Relaxed structures from a DFT study of Ge in place of Zr at the 180° domain wall on (010) in polar orthorhombic (Pca21) ZrO2

They can include metastable forms and reference structures, such as a clean host or a free molecule. Learned potentials proposed many of the starting structures, and made any amorphous part.

The defect with the wall at one place (GeO112Zr55), relaxed in r2SCAN+rVV10:
168
Lattice="5.0826 5.2714 0 -5.0826 5.2714 0 0.0007 0.0002 35.3542" pbc="T T T"
O -1.263 1.375 0.216
O -3.805 6.53 0.217
O 1.277 6.529 0.218
O -1.263 6.646 0.217
Zr 0.034 2.81 1.161
Zr -2.507 5.096 1.161
Zr 2.576 5.096 1.162
Zr 0.034 8.082 1.161
O -3.16 3.31 2.134
O 1.923 3.31 2.135
O -0.618 4.598 2.135
O -0.618 9.87 2.134
O -0.612 1.964 2.904
O -3.152 5.947 2.905
O 1.931 5.947 2.905
O -0.611 7.236 2.905
Zr 0.046 0.173 3.87
Zr 0.046 5.445 3.87
Zr -2.495 7.74 3.871
Zr 2.587 7.74 3.87
O -1.227 3.878 4.843
O -3.767 4.038 4.842
O 1.315 4.037 4.842
O -1.227 9.149 4.842
O 1.316 1.403 5.253
O -1.224 6.512 5.253
O 3.858 6.512 5.253
O 1.317 6.675 5.253
Zr 0.039 2.81 6.219
Zr -2.502 5.108 6.22
Zr 2.58 5.108 6.22
Zr 0.039 8.081 6.219
O -3.168 3.319 7.192
O 1.915 3.319 7.192
O -0.625 4.601 7.191
O -0.626 9.873 7.191
O -0.639 1.971 7.961
O -3.18 5.95 7.961
O 1.903 5.951 7.961
O -0.639 7.243 7.961
Zr 0.006 0.185 8.928
Zr 0.006 5.456 8.928
Zr -2.535 7.739 8.929
Zr 2.547 7.739 8.929
O 1.246 3.905 9.877
O -1.296 4.021 9.876
O 3.786 4.021 9.877
O 1.245 9.177 9.877
O 1.272 1.386 10.316
O -1.268 6.541 10.317
O 3.814 6.541 10.317
O 1.272 6.658 10.316
Zr -0.03 2.822 11.257
Zr -2.571 5.107 11.258
Zr 2.511 5.107 11.258
Zr -0.03 8.094 11.257
O -1.922 3.323 12.235
O 3.16 3.323 12.236
O 0.617 4.609 12.234
O 0.619 9.879 12.236
O 0.6 1.971 12.999
O -1.942 5.961 12.999
O 3.14 5.962 13
O 0.6 7.243 13
Zr -0.07 0.182 13.965
Zr -0.07 5.452 13.965
Zr -2.613 7.754 13.966
Zr 2.471 7.755 13.966
O 1.195 3.88 14.947
O -1.347 4.057 14.948
O 3.737 4.058 14.952
O 1.194 9.153 14.954
O 1.193 1.239 15.348
O -1.348 1.425 15.344
O 1.192 6.517 15.346
O -1.347 6.696 15.345
Zr -0.072 2.816 16.325
Zr -2.609 5.122 16.322
Zr 2.467 5.126 16.321
Zr -0.073 8.087 16.319
O -1.916 3.35 17.327
O 3.171 3.358 17.326
O 0.62 4.596 17.314
O 0.643 9.849 17.346
O 0.621 1.953 18.032
O -1.925 5.992 18.029
O 3.155 5.998 18.028
O 0.609 7.235 18.041
Zr -0.098 0.182 19.023
Zr -0.092 5.449 19.026
Zr -2.621 7.761 19.025
Zr 2.431 7.773 19.032
O 1.167 3.866 19.999
O -1.386 4.084 20.015
O 3.711 4.082 20.018
O 1.15 9.135 20.116
O 1.168 1.223 20.401
O -1.374 1.446 20.377
O 1.172 6.487 20.394
O -1.361 6.712 20.396
Zr -0.096 2.809 21.362
Zr -2.644 5.13 21.412
Zr 2.458 5.123 21.373
Zr -0.104 8.072 21.449
O 3.138 3.313 22.349
O -1.899 3.359 22.368
O 0.685 4.526 22.401
O 0.617 9.864 22.611
O -1.806 5.984 23.024
O 0.57 1.894 23.072
O 3.288 5.944 23.058
O 0.722 7.17 23.053
Ge -0.189 0.3 23.965
Zr -2.631 7.677 24.021
Zr -0.025 5.414 24.075
Zr 2.507 7.758 24.074
O 3.998 4.207 24.976
O 1.324 3.762 25.095
O -1.249 4.082 25.062
O -3.937 6.235 25.215
O 1.405 8.902 25.273
O -1.295 1.454 25.389
O 1.223 6.375 25.423
O -1.368 6.734 25.416
Zr -0.017 2.792 26.437
Zr -2.602 5.085 26.408
Zr 2.6 5.11 26.394
Zr -0.003 8.032 26.428
O 0.763 4.541 27.435
O -1.812 8.63 27.384
O -1.755 3.359 27.464
O -4.35 4.526 27.481
O 0.8 1.871 28.038
O -1.789 5.982 28.095
O 3.301 5.996 28.092
O 0.75 7.181 28.118
Zr 0.011 0.149 29.128
Zr 0.01 5.411 29.098
Zr -2.517 7.733 29.097
Zr 2.547 7.742 29.124
O 1.269 3.834 30.1
O -1.273 4.047 30.118
O 3.808 4.04 30.092
O 1.271 9.116 30.124
O -1.276 1.405 30.493
O -3.814 6.497 30.476
O 1.265 6.48 30.494
O -1.278 6.677 30.491
Zr -0.003 2.8 31.475
Zr -2.545 5.102 31.477
Zr 2.535 5.093 31.472
Zr -0.006 8.06 31.476
O -4.426 4.593 32.449
O -1.878 8.578 32.449
O -1.877 3.312 32.456
O 0.665 4.588 32.451
O 0.674 1.954 33.209
O -1.869 5.946 33.213
O 3.209 5.944 33.208
O 0.67 7.227 33.213
Zr 0.01 0.171 34.18
Zr 0.012 5.442 34.184
Zr -2.529 7.73 34.183
Zr 2.553 7.73 34.182
O -1.234 3.896 35.136
O -3.775 4.008 35.132
O 1.308 4.007 35.134
O -1.234 9.167 35.134

The defect with the wall at one place (GeO112Zr55), relaxed in r2SCAN+rVV10:
168
Lattice="5.0826 5.2714 0 -5.0826 5.2714 0 0.0007 0.0002 35.3542" pbc="T T T"
O -1.211 1.385 0.225
O -3.752 6.539 0.226
O 1.33 6.539 0.226
O -1.211 6.656 0.225
Zr 0.092 2.821 1.165
Zr -2.449 5.105 1.167
Zr 2.633 5.105 1.167
Zr 0.092 8.092 1.166
O -3.098 3.322 2.145
O 1.984 3.321 2.143
O -0.555 4.607 2.143
O -0.557 9.878 2.145
O -0.539 1.97 2.907
O -3.077 5.961 2.908
O 2.004 5.96 2.908
O -0.538 7.242 2.908
Zr 0.133 0.181 3.874
Zr 0.132 5.45 3.873
Zr -2.408 7.754 3.875
Zr 2.675 7.753 3.875
O -1.133 3.878 4.856
O -3.675 4.057 4.861
O 1.409 4.055 4.857
O -1.131 9.151 4.862
O -1.13 1.238 5.256
O -1.13 6.515 5.255
O -3.672 6.695 5.252
O 1.41 6.695 5.253
Zr 0.135 2.815 6.233
Zr -2.404 5.125 6.23
Zr 2.672 5.12 6.231
Zr 0.136 8.085 6.228
O 1.978 3.349 7.236
O -3.108 3.357 7.234
O -0.557 4.595 7.222
O -0.58 9.848 7.254
O -0.559 1.952 7.939
O -3.093 5.997 7.936
O 1.987 5.991 7.936
O -0.547 7.234 7.949
Zr 0.16 0.181 8.931
Zr -2.4 2.488 8.933
Zr 0.155 5.448 8.934
Zr -2.368 7.772 8.94
O -1.104 3.865 9.908
O -3.649 4.081 9.926
O 1.448 4.083 9.923
O -1.087 9.134 10.024
O -1.106 1.222 10.309
O -1.11 6.486 10.302
O -3.646 6.716 10.285
O 1.424 6.711 10.304
Zr 0.159 2.808 11.27
Zr -2.395 5.121 11.281
Zr 2.707 5.13 11.321
Zr 0.167 8.072 11.357
O -3.076 3.313 12.257
O 1.961 3.358 12.276
O -0.622 4.526 12.309
O -0.555 9.864 12.519
O 1.868 5.984 12.932
O -0.509 1.894 12.979
O -3.225 5.944 12.966
O -0.659 7.17 12.962
Ge 0.252 0.3 13.873
Zr 2.693 7.676 13.93
Zr 0.087 5.413 13.983
Zr -2.443 7.757 13.982
O -3.935 4.206 14.884
O -1.261 3.761 15.003
O 1.312 4.082 14.97
O 3.999 6.234 15.123
O -1.342 8.901 15.182
O 1.357 1.454 15.297
O -1.161 6.374 15.331
O 1.431 6.733 15.325
Zr 0.08 2.791 16.346
Zr -2.538 5.109 16.303
Zr 2.665 5.085 16.316
Zr 0.066 8.031 16.337
O -3.208 3.357 17.292
O -0.699 4.541 17.343
O 1.817 3.358 17.372
O -0.67 9.797 17.389
O -0.737 1.871 17.947
O -3.238 5.995 18
O 1.852 5.981 18.004
O -0.687 7.181 18.027
Zr 0.052 0.148 19.036
Zr 0.053 5.41 19.006
Zr -2.484 7.741 19.033
Zr 2.58 7.732 19.005
O -1.206 3.833 20.008
O -3.746 4.039 20
O 1.336 4.046 20.027
O -1.208 9.115 20.033
O 1.339 1.405 20.402
O -1.202 6.479 20.402
O 3.876 6.496 20.384
O 1.34 6.676 20.4
Zr 0.066 2.8 21.384
Zr -2.472 5.093 21.381
Zr 2.608 5.101 21.386
Zr 0.069 8.059 21.385
O -3.142 3.306 22.358
O 1.94 3.312 22.365
O -0.603 4.587 22.36
O -0.594 9.864 22.357
O -0.611 1.952 23.118
O -3.146 5.943 23.117
O 1.932 5.944 23.122
O -0.607 7.226 23.122
Zr 0.052 0.17 24.089
Zr 0.05 5.441 24.093
Zr -2.491 7.729 24.092
Zr 2.592 7.729 24.092
O 1.296 3.895 25.045
O -1.245 4.006 25.043
O 3.838 4.007 25.041
O 1.297 9.166 25.043
O 1.325 1.374 25.479
O -1.216 6.528 25.482
O 3.866 6.529 25.48
O 1.325 6.645 25.481
Zr 0.027 2.808 26.424
Zr -2.514 5.095 26.425
Zr 2.569 5.095 26.425
Zr 0.027 8.081 26.424
O -1.861 3.309 27.398
O -4.403 4.598 27.397
O 0.68 4.597 27.398
O -1.861 8.58 27.397
O 0.673 1.963 28.168
O -1.87 5.945 28.169
O 3.214 5.945 28.168
O 0.673 7.235 28.168
Zr 0.017 0.172 29.133
Zr 0.017 5.443 29.133
Zr -2.525 7.738 29.134
Zr 2.558 7.738 29.134
O 1.289 3.876 30.106
O -1.253 4.036 30.106
O 3.83 4.036 30.106
O 1.289 9.148 30.106
O -1.254 1.402 30.517
O -3.796 6.511 30.517
O 1.287 6.511 30.517
O -1.254 6.674 30.517
Zr 0.023 2.808 31.482
Zr -2.518 5.107 31.483
Zr 2.565 5.107 31.483
Zr 0.023 8.08 31.482
O -1.853 3.317 32.455
O -4.395 4.6 32.455
O 0.688 4.6 32.454
O -1.853 8.589 32.455
O 0.701 1.97 33.224
O -1.841 5.949 33.224
O 3.242 5.949 33.224
O 0.701 7.242 33.224
Zr 0.056 0.184 34.191
Zr 0.056 5.455 34.191
Zr -2.485 7.738 34.192
Zr 2.598 7.738 34.192
O -1.183 3.904 35.14
O -3.724 4.02 35.14
O 1.359 4.02 35.139
O -1.183 9.175 35.14

The defect with the wall at one place (GeO112Zr55), relaxed in r2SCAN+rVV10:
168
Lattice="5.0826 5.2714 0 -5.0826 5.2714 0 0.0007 0.0002 35.3542" pbc="T T T"
O -1.282 1.378 0.223
O -3.824 6.533 0.224
O 1.258 6.533 0.224
O -1.283 6.65 0.224
Zr 0.015 2.814 1.166
Zr -2.527 5.1 1.167
Zr 2.556 5.1 1.167
Zr 0.015 8.085 1.166
O -3.179 3.314 2.14
O 1.904 3.314 2.14
O -0.637 4.602 2.14
O -0.637 9.874 2.14
O -0.63 1.968 2.91
O -3.17 5.95 2.911
O 1.912 5.95 2.911
O -0.63 7.239 2.91
Zr 0.026 0.176 3.875
Zr 0.027 5.448 3.875
Zr -2.514 7.743 3.876
Zr 2.568 7.743 3.876
O -1.246 3.881 4.848
O -3.786 4.041 4.848
O 1.296 4.041 4.848
O -1.246 9.153 4.848
O 1.298 1.407 5.259
O -1.243 6.516 5.259
O 3.839 6.516 5.259
O 1.298 6.678 5.259
Zr 0.02 2.813 6.224
Zr -2.522 5.112 6.225
Zr 2.561 5.111 6.225
Zr 0.02 8.085 6.224
O -3.188 3.323 7.198
O 1.896 3.322 7.196
O -0.645 4.605 7.196
O 4.438 4.604 7.197
O -0.659 1.975 7.965
O -3.199 5.954 7.966
O 1.884 5.954 7.967
O -0.658 7.246 7.966
Zr -0.013 0.189 8.933
Zr -0.012 5.459 8.932
Zr -2.555 7.742 8.934
Zr 2.529 7.744 8.934
O 1.227 3.906 9.88
O -1.316 4.024 9.881
O 3.768 4.025 9.884
O 1.225 9.181 9.886
O 1.254 1.387 10.322
O -1.286 6.545 10.321
O 3.795 6.544 10.32
O 1.253 6.663 10.321
Zr -0.049 2.825 11.266
Zr -2.587 5.109 11.263
Zr 2.49 5.112 11.263
Zr -0.05 8.096 11.26
O -1.939 3.327 12.246
O 3.148 3.334 12.244
O 0.597 4.617 12.232
O 0.618 9.87 12.262
O 0.589 1.971 12.999
O -1.958 5.971 12.997
O 3.122 5.976 12.997
O 0.579 7.254 13.008
Zr -0.098 0.186 13.967
Zr -0.093 5.454 13.97
Zr -2.621 7.754 13.97
Zr 2.43 7.765 13.976
O 1.17 3.874 14.934
O -1.382 4.073 14.949
O 3.714 4.072 14.953
O 1.152 9.143 15.05
O 1.172 1.228 15.348
O -1.37 1.437 15.325
O 1.176 6.493 15.342
O -1.357 6.704 15.343
Zr -0.093 2.811 16.3
Zr 2.461 5.119 16.31
Zr -2.641 5.128 16.351
Zr -0.101 8.075 16.388
O 3.136 3.31 17.286
O -1.902 3.356 17.303
O 0.682 4.529 17.336
O 0.613 9.867 17.546
O 0.563 1.897 18.015
O 3.28 5.94 18.001
O -1.811 5.979 17.967
O 0.715 7.174 17.998
Ge -0.192 0.301 18.904
Zr -0.026 5.413 19.015
Zr -2.632 7.675 18.961
Zr 2.506 7.756 19.014
O 3.998 4.206 19.915
O 1.324 3.76 20.035
O -1.25 4.082 20.002
O -3.937 6.233 20.154
O 1.405 8.901 20.213
O -1.295 1.454 20.328
O 1.223 6.373 20.362
O -1.369 6.734 20.356
Zr -2.602 5.085 21.348
Zr 2.601 5.109 21.334
Zr -0.017 2.79 21.377
Zr -0.002 8.029 21.368
O -1.807 8.632 22.326
O -1.75 3.361 22.407
O -4.344 4.522 22.425
O 0.767 4.537 22.378
O 0.804 1.867 22.974
O -1.786 5.983 23.032
O 3.304 5.998 23.028
O 0.752 7.178 23.055
Zr 0.007 5.407 24.036
Zr -2.52 7.733 24.036
Zr 0.008 0.146 24.067
Zr 2.544 7.743 24.063
O 1.266 3.826 25.047
O 3.805 4.045 25.039
O -1.276 4.052 25.066
O 1.268 9.108 25.073
O -1.279 1.413 25.429
O -3.817 6.487 25.411
O 1.262 6.47 25.429
O -1.281 6.685 25.427
Zr -0.002 2.795 26.42
Zr -2.545 5.106 26.422
Zr 2.535 5.097 26.417
Zr -0.006 8.054 26.421
O -1.844 3.331 27.426
O -4.393 4.572 27.418
O 0.698 4.568 27.42
O -1.846 8.597 27.417
O 0.697 1.93 28.128
O -1.846 5.966 28.132
O 3.232 5.965 28.128
O 0.693 7.204 28.133
Zr -0.011 0.158 29.122
Zr -0.01 5.429 29.126
Zr -2.551 7.74 29.125
Zr 2.531 7.74 29.125
O 1.251 3.859 30.109
O -1.29 4.042 30.111
O 3.792 4.041 30.108
O 1.251 9.131 30.108
O -1.293 1.403 30.504
O -3.835 6.499 30.504
O 1.247 6.498 30.506
O -1.293 6.674 30.506
Zr -0.022 2.802 31.48
Zr -2.564 5.102 31.481
Zr 2.52 5.101 31.481
Zr -0.022 8.073 31.48
O -1.902 3.31 32.455
O 3.182 3.31 32.455
O 0.64 4.594 32.455
O 0.639 9.866 32.454
O 0.647 1.961 33.22
O -1.896 5.946 33.221
O 3.187 5.946 33.22
O 0.646 7.232 33.22
Zr -0.009 0.175 34.188
Zr -0.009 5.447 34.188
Zr -2.55 7.734 34.189
Zr 2.533 7.734 34.189
O -1.254 3.899 35.14
O -3.795 4.012 35.139
O 1.288 4.012 35.139
O -1.254 9.17 35.14

The defect with the wall at one place (GeO112Zr55), relaxed in r2SCAN+rVV10:
168
Lattice="5.0826 5.2714 0 -5.0826 5.2714 0 0.0007 0.0002 35.3542" pbc="T T T"
O -1.282 1.377 0.223
O -3.824 6.533 0.224
O 1.259 6.533 0.224
O -1.282 6.649 0.223
Zr 0.015 2.813 1.167
Zr -2.526 5.1 1.168
Zr 2.557 5.1 1.168
Zr 0.015 8.084 1.167
O -3.181 3.315 2.142
O 1.902 3.315 2.143
O -0.639 4.601 2.143
O -0.639 9.872 2.142
O -0.63 1.967 2.909
O -3.171 5.951 2.909
O 1.912 5.951 2.909
O -0.63 7.238 2.909
Zr 0.03 0.175 3.875
Zr 0.03 5.447 3.875
Zr -2.511 7.745 3.876
Zr 2.572 7.745 3.876
O -1.242 3.876 4.857
O -3.782 4.047 4.856
O 1.3 4.047 4.856
O -1.242 9.148 4.856
O 1.301 1.415 5.256
O -1.24 6.508 5.256
O 3.843 6.509 5.256
O 1.301 6.687 5.256
Zr 0.02 2.809 6.229
Zr -2.522 5.117 6.231
Zr 2.561 5.117 6.231
Zr 0.02 8.081 6.23
O -3.218 3.342 7.226
O 1.866 3.341 7.224
O -0.675 4.587 7.226
O 4.409 4.588 7.224
O -0.677 1.955 7.948
O -3.218 5.975 7.949
O 1.864 5.975 7.948
O -0.678 7.227 7.948
Zr 0.009 0.179 8.937
Zr 0.009 5.45 8.936
Zr -2.533 7.755 8.937
Zr 2.552 7.754 8.937
O -1.261 3.878 9.92
O -3.798 4.056 9.923
O 1.282 4.057 9.915
O -1.259 9.152 9.914
O 1.285 1.418 10.318
O -1.258 6.517 10.315
O 3.826 6.516 10.316
O 1.285 6.695 10.318
Zr 0.008 2.818 11.293
Zr -2.533 5.122 11.292
Zr 2.545 5.122 11.292
Zr 0.003 8.092 11.287
O -3.226 3.347 12.293
O 1.884 3.327 12.261
O -0.661 4.612 12.258
O 4.416 4.613 12.26
O -0.688 1.982 13.027
O -3.219 5.962 13.034
O 1.863 5.97 13.026
O -0.68 7.253 13.023
Zr -0.03 0.196 13.99
Zr -0.031 5.473 13.996
Zr -2.562 7.75 14.002
Zr 2.499 7.755 14.015
O 1.206 3.912 14.926
O -1.341 4.04 14.935
O 3.754 4.038 14.943
O 1.188 9.195 15.038
O 1.239 1.389 15.386
O 3.781 6.55 15.367
O -1.295 6.552 15.385
O 1.237 6.66 15.387
Zr -0.069 2.827 16.302
Zr -2.608 5.128 16.341
Zr 2.489 5.105 16.306
Zr -0.065 8.101 16.395
O -1.936 3.328 17.27
O 3.116 3.281 17.26
O 0.657 4.555 17.313
O 0.58 9.895 17.522
O 0.512 1.919 18.049
O -1.854 5.947 18.008
O 3.225 5.916 18.034
O 0.664 7.203 18.042
Ge -0.213 0.315 18.912
Zr -0.026 5.418 19.024
Zr -2.632 7.665 18.966
Zr 2.503 7.754 19.014
O 3.997 4.198 19.915
O 1.325 3.767 20.026
O -1.247 4.071 19.996
O -3.937 6.242 20.166
O 1.404 8.907 20.207
O -1.294 1.446 20.329
O 1.225 6.378 20.375
O -1.367 6.728 20.365
Zr -2.6 5.082 21.346
Zr 2.6 5.104 21.336
Zr -0.011 2.786 21.373
Zr 0.001 8.031 21.366
O -1.811 8.625 22.323
O -1.753 3.352 22.4
O -4.346 4.521 22.422
O 0.763 4.535 22.374
O 0.797 1.868 22.979
O -1.793 5.975 23.037
O 3.298 5.991 23.032
O 0.746 7.178 23.059
Zr 0.007 5.406 24.037
Zr -2.519 7.729 24.037
Zr 0.009 0.145 24.068
Zr 2.544 7.74 24.062
O 1.267 3.825 25.046
O 3.806 4.041 25.039
O -1.275 4.048 25.065
O 1.269 9.108 25.071
O -1.277 1.41 25.428
O -3.815 6.486 25.412
O 1.264 6.468 25.429
O -1.279 6.681 25.428
Zr -0.001 2.792 26.419
Zr -2.543 5.103 26.422
Zr 2.537 5.095 26.416
Zr -0.004 8.052 26.42
O -1.842 3.329 27.425
O -4.392 4.57 27.418
O 0.699 4.566 27.419
O -1.845 8.595 27.417
O 0.698 1.928 28.127
O -1.845 5.964 28.132
O 3.233 5.963 28.127
O 0.694 7.202 28.132
Zr -0.01 0.157 29.122
Zr -0.008 5.427 29.125
Zr -2.55 7.738 29.124
Zr 2.532 7.738 29.124
O 1.252 3.858 30.108
O -1.289 4.04 30.11
O 3.793 4.04 30.107
O 1.252 9.13 30.108
O -1.292 1.401 30.503
O -3.834 6.498 30.503
O 1.248 6.497 30.505
O -1.292 6.672 30.505
Zr -0.021 2.8 31.48
Zr -2.562 5.101 31.48
Zr 2.521 5.1 31.481
Zr -0.02 8.072 31.479
O -1.9 3.309 32.455
O 3.183 3.309 32.455
O 0.641 4.593 32.455
O 0.64 9.865 32.454
O 0.648 1.96 33.219
O -1.894 5.945 33.22
O 3.189 5.946 33.219
O 0.648 7.231 33.219
Zr -0.008 0.175 34.188
Zr -0.008 5.446 34.188
Zr -2.549 7.733 34.189
Zr 2.534 7.733 34.189
O -1.253 3.899 35.14
O -3.794 4.012 35.139
O 1.289 4.012 35.139
O -1.253 9.17 35.14

The defect with the wall at one place (GeO112Zr55), relaxed in r2SCAN+rVV10:
168
Lattice="5.0826 5.2714 0 -5.0826 5.2714 0 0.0007 0.0002 35.3542" pbc="T T T"
O -1.229 1.383 0.218
O -3.768 6.538 0.215
O 1.314 6.538 0.215
O -1.229 6.655 0.218
Zr 0.073 2.814 1.163
Zr -2.467 5.1 1.159
Zr 2.615 5.099 1.159
Zr 0.073 8.086 1.163
O -3.117 3.31 2.137
O 1.966 3.31 2.137
O -0.578 4.596 2.138
O -0.578 9.867 2.138
O -0.559 1.955 2.902
O -3.103 5.945 2.901
O 1.979 5.944 2.901
O -0.559 7.226 2.902
Zr 0.109 0.16 3.872
Zr 0.109 5.431 3.872
Zr -2.434 7.733 3.868
Zr 2.649 7.733 3.868
O -1.158 3.855 4.852
O -3.7 4.03 4.853
O 1.382 4.03 4.853
O -1.158 9.126 4.853
O -1.158 1.216 5.249
O -1.158 6.487 5.249
O -3.698 6.667 5.25
O 1.385 6.667 5.25
Zr 0.107 2.784 6.228
Zr -2.433 5.091 6.225
Zr 2.65 5.091 6.225
Zr 0.107 8.055 6.228
O -3.126 3.312 7.225
O 1.956 3.312 7.225
O -0.587 4.556 7.224
O -0.588 9.826 7.226
O -0.579 1.917 7.941
O -3.122 5.945 7.941
O 1.961 5.944 7.941
O -0.578 7.188 7.942
Zr 0.12 0.136 8.934
Zr 0.12 5.407 8.934
Zr -2.422 7.718 8.931
Zr 2.66 7.719 8.932
O -1.142 3.828 9.921
O -3.686 4.02 9.923
O 1.398 4.017 9.925
O -1.142 9.098 9.927
O -1.142 1.19 10.31
O -1.142 6.463 10.309
O -3.682 6.655 10.308
O 1.4 6.652 10.309
Zr 0.123 2.764 11.296
Zr -2.418 5.075 11.293
Zr 2.666 5.071 11.292
Zr 0.123 8.032 11.297
O -3.109 3.291 12.282
O 1.965 3.295 12.301
O -0.576 4.537 12.29
O -0.581 9.801 12.305
O -0.573 1.893 13.004
O -3.115 5.934 13.005
O 1.972 5.925 13.004
O -0.566 7.174 13.012
Zr -4.952 5.394 14.001
Zr 0.136 5.378 14.002
Zr -2.406 7.705 14.009
Zr 2.669 7.697 13.989
O -3.669 3.997 14.95
O -1.122 3.794 14.979
O 1.408 4 15
O -1.125 9.085 15.037
O -1.131 1.177 15.389
O -1.129 6.429 15.367
O -3.676 6.635 15.374
O 1.414 6.623 15.37
Zr -2.411 5.035 16.328
Zr 0.117 2.726 16.386
Zr 2.678 5.075 16.377
Zr 0.157 8.016 16.372
O -3.023 3.234 17.264
O 1.997 3.272 17.303
O -0.557 4.481 17.346
O -0.421 9.817 17.375
O -0.669 7.164 18.04
O -3.182 5.871 18.058
O 1.906 5.921 18.058
O -0.525 1.746 18.177
Ge -4.848 5.345 18.907
Zr -2.551 7.695 19.037
Zr 0.021 5.458 19.058
Zr 2.624 7.671 19.067
O 3.929 4.289 19.918
O 1.27 9.179 19.864
O 1.323 3.858 19.994
O -1.263 4.076 19.99
O 1.132 1.236 20.284
O -1.317 6.624 20.425
O 1.225 6.658 20.375
O -1.397 1.488 20.62
Zr -0.016 2.823 21.35
Zr -0.007 8.171 21.326
Zr -2.559 5.132 21.368
Zr 2.564 5.19 21.358
O 3.219 3.371 22.272
O -4.402 4.623 22.33
O 0.663 4.645 22.319
O -1.872 3.417 22.383
O 0.692 1.98 23.056
O -1.882 6.017 23.075
O 3.191 5.976 23.141
O 0.666 7.283 23.057
Zr -0.006 5.485 24.034
Zr -2.537 7.793 24.042
Zr -0.004 0.213 24.07
Zr 2.529 7.783 24.068
O 1.265 3.908 25.028
O -1.274 4.092 25.047
O 3.809 4.078 25.033
O 1.261 9.185 25.041
O -1.269 1.451 25.449
O 1.258 6.543 25.432
O -3.813 6.551 25.424
O -1.282 6.731 25.425
Zr 0.007 2.848 26.413
Zr 2.542 5.148 26.407
Zr -2.537 5.153 26.409
Zr -0.001 8.107 26.415
O -1.843 3.372 27.409
O 3.236 3.37 27.404
O -4.386 4.617 27.404
O 0.703 4.617 27.407
O 0.7 1.977 28.127
O -1.836 6.003 28.125
O 3.237 5.998 28.128
O 0.697 7.25 28.131
Zr 0.007 0.196 29.117
Zr 0.01 5.469 29.122
Zr -2.532 7.774 29.117
Zr 2.552 7.774 29.116
O 1.276 3.893 30.099
O -1.264 4.071 30.1
O 3.818 4.069 30.099
O 1.276 9.164 30.099
O -1.267 1.432 30.497
O -3.808 6.529 30.496
O 1.275 6.529 30.499
O -1.268 6.703 30.498
Zr 0.01 2.826 31.476
Zr -2.533 5.127 31.472
Zr 2.551 5.127 31.473
Zr 0.01 8.097 31.476
O -1.865 3.332 32.447
O -4.404 4.613 32.448
O 0.679 4.613 32.448
O -1.865 8.604 32.447
O 0.69 1.977 33.212
O -1.849 5.962 33.212
O 3.234 5.962 33.212
O 0.689 7.249 33.213
Zr 0.041 0.188 34.185
Zr 0.041 5.459 34.185
Zr -2.5 7.744 34.181
Zr 2.582 7.744 34.181
O -1.199 3.904 35.131
O -3.742 4.019 35.134
O 1.341 4.019 35.134
O -1.199 9.176 35.131
